Relaxed structures: R-3m RbDyO2(10-11) on I-42d AgInS2(110)

4 cells of RbDyO2(10-11) on 2 of AgInS2(110), with [01-1-1] along [1-11]; the film is strained by +4.7% and −1.9% in the plane and −0.3% along its normal. The learned potential PET-MAD placed the film on the substrate, for up to three pairs of terminations. DFT then relaxed up to 6 Å on each side of the interface, with the rest of the substrate held and the rest of the film rigid, and the same atoms of each slab alone.

The interface (22 Ag, 28 Dy, 22 In, 56 O, 28 Rb and 44 S atoms), relaxed in r2SCAN+rVV10:
200
Lattice="6.9847 0 0 2.9049 13.3603 0 0 0 57.6" pbc="T T F"
S 2.33 0.765 6.631
S 7.275 7.445 6.631
S 4.901 4.124 7.145
S 2.861 10.804 7.145
In 5.379 6.461 7.642
In 3.339 13.141 7.642
Ag 2.694 2.942 7.681
Ag 7.639 9.622 7.681
Ag 3.2 0.148 8.907
Ag 8.145 6.828 8.907
S 5.764 0.765 9.158
In 5.97 3.222 9.163
S 3.724 7.445 9.158
In 3.93 9.902 9.163
S 1.252 4.226 9.273
S 6.197 10.906 9.273
In 2.472 3.355 11.242
S 4.822 4.103 11.193
In 7.417 10.035 11.242
S 2.782 10.783 11.193
S 2.403 0.873 11.254
Ag 4.97 6.637 11.26
S 7.348 7.553 11.254
Ag 2.93 13.317 11.26
In 3.492 0 13.318
Ag 5.965 3.34 13.318
S 1.37 4.209 13.275
In 1.452 6.68 13.318
Ag 3.925 10.02 13.318
S 6.314 10.889 13.275
S 5.831 0.801 13.36
S 3.791 7.481 13.36
In 0 0 15.395
S 2.339 0.801 15.353
Ag 2.472 3.34 15.395
S 4.862 4.209 15.438
In 4.945 6.68 15.395
S 7.284 7.481 15.353
Ag 7.417 10.02 15.395
S 2.822 10.889 15.438
S 5.882 0.869 17.43
S 3.842 7.549 17.43
Ag 3.492 0 17.473
In 5.965 3.34 17.473
S 1.319 4.141 17.516
Ag 1.452 6.68 17.473
In 3.925 10.02 17.473
S 6.264 10.821 17.516
S 4.811 4.141 19.508
S 2.772 10.821 19.508
Ag 0 0 19.551
S 2.39 0.869 19.593
In 2.472 3.34 19.551
Ag 4.945 6.68 19.551
S 7.334 7.549 19.593
In 7.417 10.02 19.551
In 3.492 0 21.629
Ag 5.965 3.34 21.629
S 1.37 4.209 21.586
In 1.452 6.68 21.629
Ag 3.925 10.02 21.629
S 6.314 10.889 21.586
S 5.831 0.801 21.671
S 3.791 7.481 21.671
S 4.689 4.301 23.519
S 7.215 7.62 23.568
In 2.876 13.191 23.634
S 2.315 0.693 23.718
Ag 2.382 3.198 23.705
In 4.89 6.78 23.782
S 2.793 10.753 23.841
Ag 7.255 10.196 23.961
In 5.995 3.37 25.375
S 1.149 4.566 25.507
S 5.821 0.888 25.576
Ag 8.17 7.307 25.795
S 3.908 7.53 25.917
In 3.788 9.997 26.048
Ag 3.38 0.064 26.088
S 6.149 10.874 26.134
In 2.728 3.108 26.629
Ag 3.579 12.954 27.052
S 4.735 4.243 27.287
Ag 5.31 7.012 27.92
S 2.144 1.318 28.087
S 2.654 10.883 28.066
S 7.918 7.538 28.183
In 7.22 9.863 28.218
Rb 5.653 1.211 28.82
Rb 7.224 4.529 29.239
O 6.09 10.068 29.899
O 5.338 6.612 30.106
O 4.764 3.263 30.4
O 6.9 13.325 30.4
Dy 4.577 8.542 30.939
Dy 3.152 1.878 31.02
Dy 3.909 5.179 31.006
Dy 5.325 11.969 30.962
O 2.118 3.897 31.627
O 1.423 0.498 31.691
O 2.959 7.212 31.694
O 3.702 10.485 31.68
Rb 8.119 9.388 31.838
Rb 8.799 12.653 32.141
Rb 7.331 6.172 32.172
Rb 6.571 2.664 32.294
O 5.357 8.392 32.963
O 6.034 11.745 33.014
O 3.817 1.754 33.1
O 4.589 5.069 33.06
Dy 3.649 7.036 33.837
Dy 4.389 10.357 33.822
Dy 2.19 0.335 33.851
Dy 2.894 3.693 33.852
O 1.269 2.302 34.637
O 1.999 5.656 34.62
O 2.744 8.976 34.611
O 3.465 12.302 34.624
Rb 5.622 1.229 35.289
Rb 6.348 4.569 35.289
Rb 7.074 7.909 35.289
Rb 7.801 11.249 35.289
O 3.006 0.157 35.965
O 3.733 3.497 35.965
O 4.459 6.837 35.965
O 5.185 10.177 35.965
Dy 2.08 2.12 36.768
Dy 2.806 5.46 36.768
Dy 3.532 8.8 36.768
Dy 4.258 12.14 36.768
O 0.426 0.747 37.572
O 1.152 4.087 37.572
O 1.879 7.427 37.572
O 2.605 10.767 37.572
Rb 5.522 3.016 38.247
Rb 6.248 6.356 38.247
Rb 6.974 9.696 38.247
Rb 7.701 13.036 38.247
O 2.906 1.944 38.922
O 3.632 5.284 38.922
O 4.359 8.624 38.922
O 5.085 11.964 38.922
Dy 1.253 0.567 39.726
Dy 1.98 3.907 39.726
Dy 2.706 7.247 39.726
Dy 3.432 10.587 39.726
O 7.311 2.534 40.53
O 8.037 5.873 40.53
O 8.763 9.214 40.53
O 9.489 12.554 40.53
Rb 4.696 1.462 41.204
Rb 5.422 4.802 41.204
Rb 6.148 8.143 41.204
Rb 6.874 11.483 41.204
O 2.08 0.391 41.88
O 2.806 3.731 41.88
O 3.532 7.071 41.88
O 4.259 10.411 41.88
Dy 1.153 2.354 42.684
Dy 1.879 5.694 42.684
Dy 2.606 9.034 42.684
Dy 3.332 12.374 42.684
O 6.484 0.98 43.487
O 7.211 4.32 43.487
O 7.937 7.66 43.487
O 8.663 11.001 43.487
Rb 4.596 3.249 44.162
Rb 5.322 6.589 44.162
Rb 6.048 9.929 44.162
Rb 6.774 13.269 44.162
O 1.948 2.18 44.829
O 2.676 5.522 44.822
O 3.401 8.861 44.829
O 4.128 12.202 44.822
Dy 0.321 0.781 45.62
Dy 1.052 4.138 45.625
Dy 1.773 7.461 45.62
Dy 2.505 10.818 45.625
O 6.36 2.749 46.397
O 7.055 6.091 46.436
O 7.812 9.43 46.397
O 8.507 12.771 46.436
Rb 3.639 1.75 47.358
Rb 5.092 8.43 47.358
Rb 4.34 5.123 47.462
Rb 5.793 11.803 47.462
O 1.052 0.598 47.775
O 1.812 3.98 47.781
O 2.505 7.278 47.775
O 3.264 10.66 47.781
Dy 7.096 2.583 48.44
Dy 8.548 9.263 48.44
Dy 7.722 5.953 48.517
Dy 9.175 12.634 48.517
O 5.607 1.222 49.331
O 7.059 7.902 49.331
O 6.362 4.426 49.383
O 7.814 11.107 49.383
Rb 4.671 3.106 50.984
Rb 6.123 9.786 50.984

The strained slab of R-3m RbDyO2(10-11) alone (28 Dy, 56 O and 28 Rb atoms), relaxed in r2SCAN+rVV10:
112
Lattice="6.9847 0 0 2.9049 13.3603 0 0 0 35.84" pbc="T T F"
Rb 5.675 1.339 6.906
Rb 7.078 8.034 6.866
O 3.914 0.046 8.367
O 4.644 3.252 8.398
O 5.367 6.725 8.366
O 6.086 9.935 8.388
Dy 3.991 5.202 9.214
Dy 5.44 11.884 9.212
Dy 3.148 1.895 9.292
Dy 4.598 8.574 9.292
O 1.45 0.495 9.921
O 2.215 3.885 9.941
O 2.905 7.174 9.922
O 3.665 10.564 9.942
Rb 7.376 6.032 10.29
Rb 8.826 12.712 10.302
Rb 6.616 2.737 10.382
Rb 8.066 9.416 10.371
O 3.883 1.729 11.315
O 4.642 5.067 11.281
O 5.334 8.41 11.315
O 6.093 11.747 11.278
Dy 2.202 0.341 12.093
Dy 2.935 3.699 12.096
Dy 3.654 7.021 12.093
Dy 4.387 10.378 12.096
O 1.304 2.3 12.867
O 2.027 5.641 12.876
O 2.756 8.98 12.867
O 3.48 12.321 12.876
Rb 5.644 1.231 13.542
Rb 6.37 4.571 13.542
Rb 7.097 7.911 13.542
Rb 7.823 11.251 13.542
O 3.028 0.16 14.217
O 3.755 3.5 14.217
O 4.481 6.84 14.217
O 5.207 10.18 14.217
Dy 2.102 2.123 15.021
Dy 2.828 5.463 15.021
Dy 3.554 8.803 15.021
Dy 4.281 12.143 15.021
O 0.448 0.749 15.825
O 1.175 4.089 15.825
O 1.901 7.429 15.825
O 2.627 10.769 15.825
Rb 5.544 3.018 16.5
Rb 6.27 6.358 16.5
Rb 6.997 9.698 16.5
Rb 7.723 13.038 16.5
O 2.928 1.946 17.175
O 3.654 5.286 17.175
O 4.381 8.627 17.175
O 5.107 11.967 17.175
Dy 1.276 0.569 17.979
Dy 2.002 3.909 17.979
Dy 2.728 7.249 17.979
Dy 3.454 10.589 17.979
O 7.333 2.536 18.782
O 8.059 5.876 18.782
O 8.785 9.216 18.782
O 9.511 12.556 18.782
Rb 4.718 1.465 19.457
Rb 5.444 4.805 19.457
Rb 6.17 8.145 19.457
Rb 6.896 11.485 19.457
O 2.102 0.393 20.133
O 2.828 3.733 20.133
O 3.554 7.073 20.133
O 4.281 10.413 20.133
Dy 1.175 2.356 20.936
Dy 1.902 5.696 20.936
Dy 2.628 9.036 20.936
Dy 3.354 12.376 20.936
O 6.506 0.983 21.74
O 7.233 4.323 21.74
O 7.959 7.663 21.74
O 8.685 11.003 21.74
Rb 4.618 3.252 22.415
Rb 5.344 6.592 22.415
Rb 6.07 9.932 22.415
Rb 6.796 13.272 22.415
O 1.971 2.183 23.082
O 2.698 5.524 23.075
O 3.423 8.863 23.082
O 4.151 12.204 23.075
Dy 0.343 0.783 23.873
Dy 1.074 4.14 23.877
Dy 1.795 7.463 23.873
Dy 2.527 10.82 23.877
O 6.382 2.752 24.649
O 7.835 9.432 24.649
O 7.077 6.093 24.689
O 8.529 12.773 24.689
Rb 3.661 1.752 25.61
Rb 5.114 8.432 25.61
Rb 4.362 5.125 25.715
Rb 5.815 11.805 25.715
O 1.074 0.6 26.027
O 1.834 3.982 26.034
O 2.527 7.28 26.027
O 3.286 10.662 26.034
Dy 7.118 2.586 26.693
Dy 8.57 9.266 26.693
Dy 7.744 5.956 26.77
Dy 9.197 12.636 26.77
O 5.629 1.224 27.584
O 6.384 4.429 27.636
O 7.081 7.904 27.584
O 7.837 11.109 27.636
Rb 4.693 3.108 29.237
Rb 6.145 9.788 29.237
